Relaxed structures: Ba3Pt on amorphous SiO2

The learned potential PET-MAD made the oxide and the electrode by melting and quenching. DFT then relaxed the atoms toward forces of 0.1 eV/Å.

A periodic stack of oxide and electrode (Ba18O68Pt6Si34), relaxed in r2SCAN:
126
Lattice="10.5 0 0 0 10.5 0 0 0 26.4652" pbc="T T T"
O 5.343 8.973 0.035
O 4.844 1.971 0.38
Si 9.199 7.932 0.9
O 7.654 8.381 1.077
O 2.559 1.216 1.325
Si 6.248 9.14 1.36
O 9.729 6.578 1.623
O 10.046 9.112 1.569
O 6.297 0.249 1.691
Si 5.557 1.682 1.82
O 0.265 0.918 2.226
O 6.332 3.053 2.37
O 1.771 5.837 2.471
O 5.578 8.356 2.577
Si 1.758 1.335 2.722
Si 9.943 10.164 2.749
O 4.024 4.495 2.811
Si 0.188 6.022 2.818
O 4.457 1.862 3.053
O 10.044 4.603 3.247
O 8.45 0.069 3.253
Si 5.033 3.377 3.391
O 1.347 2.724 3.484
Si 3 5.549 3.522
O 2.454 0.344 3.783
O 3.858 6.886 3.817
Si 5.28 7.619 3.97
Si 10.463 3.325 4.142
O 0.192 7.039 4.081
O 0.134 9.626 4.096
O 9.133 2.38 4.24
O 6.452 6.523 4.375
Si 8.304 1.026 4.563
O 6.731 1.16 4.895
O 5.243 3.701 4.947
O 2.44 4.974 4.918
O 5.336 8.721 5.134
Si 2.719 0.053 5.362
Si 10.32 7.054 5.645
Si 0 10.007 5.647
O 0.276 3.737 5.685
O 8.834 6.469 5.689
O 4.047 0.954 5.78
Si 7.25 6.343 5.78
O 2.79 9.06 5.835
O 9.096 0.341 5.853
O 1.215 0.521 6.086
Si 5.642 1.009 6.12
Si 1.591 4.632 6.327
O 7.005 4.859 6.432
O 10.405 8.543 6.366
Si 5.639 3.916 6.522
O 0.839 6.176 6.54
O 6.777 7.498 6.84
Si 5.432 8.604 6.806
O 5.908 2.356 7.029
O 6.041 10.214 7.032
O 4.73 4.662 7.584
Ba 2.323 7.991 7.961
Ba 10.154 2.312 8.199
Ba 6.362 6.152 9.1
Ba 3.072 3.802 9.474
Ba 5.522 0.328 9.699
Pt 0.442 3.095 11.222
Ba 0.313 6.283 11.713
Ba 1.756 0.225 12.002
Ba 7.9 3.684 12.087
Pt 4.732 10.38 12.691
Ba 7.862 10.156 12.939
Ba 5.059 7.237 13.162
Ba 4.512 2.836 13.8
Pt 8.708 6.201 13.899
Ba 0.048 3.347 14.486
Pt 7.439 2.371 14.893
Pt 7.34 8.203 15.159
Ba 0.232 7.629 15.808
Ba 4.7 9.994 15.917
Ba 7.14 5.203 16.497
Ba 8.45 0.286 16.935
Pt 5.699 2.316 17.052
Ba 2.983 3.374 17.88
O 10.253 9.036 17.867
Si 0.034 9.351 19.383
O 0.196 0.508 19.601
O 6.823 8.128 19.903
O 1.489 8.793 19.883
Ba 6.423 2.018 19.968
Si 7.768 9.527 20.201
O 4.168 8.514 20.344
O 2.605 6.48 20.386
O 9.33 8.907 20.404
O 5.176 6.044 20.512
O 1.06 2.681 20.73
Si 5.534 7.656 20.716
Si 2.624 8.084 20.723
Si 0.446 1.19 21.026
O 3.257 4.083 20.992
Si 3.745 5.632 21.174
Si 1.849 3.662 21.757
O 7.246 9.932 21.8
O 1.378 0.314 22.083
O 9.687 1.16 22.117
O 0.976 4.965 22.194
O 5.792 7.847 22.309
O 2.421 8.197 22.337
O 3.796 6.022 22.749
Si 6.679 9.013 23.009
O 2.231 2.866 23.095
Si 0.163 0.34 23.22
Si 2.998 7.236 23.52
O 9.88 6.578 23.596
Si 0.624 5.531 23.706
O 10.238 9.374 23.743
O 7.869 8.298 23.838
O 5.708 9.837 24.028
Si 9.408 8.03 24.216
O 1.821 6.448 24.303
O 0.491 1.387 24.429
Si 1.395 2.754 24.491
O 0.514 4.146 24.598
O 3.793 8.123 24.591
Si 4.595 9.419 25.151
O 3.564 0.142 25.481
O 2.51 2.598 25.633
O 9.557 7.853 25.803
Si 3.359 1.466 26.425
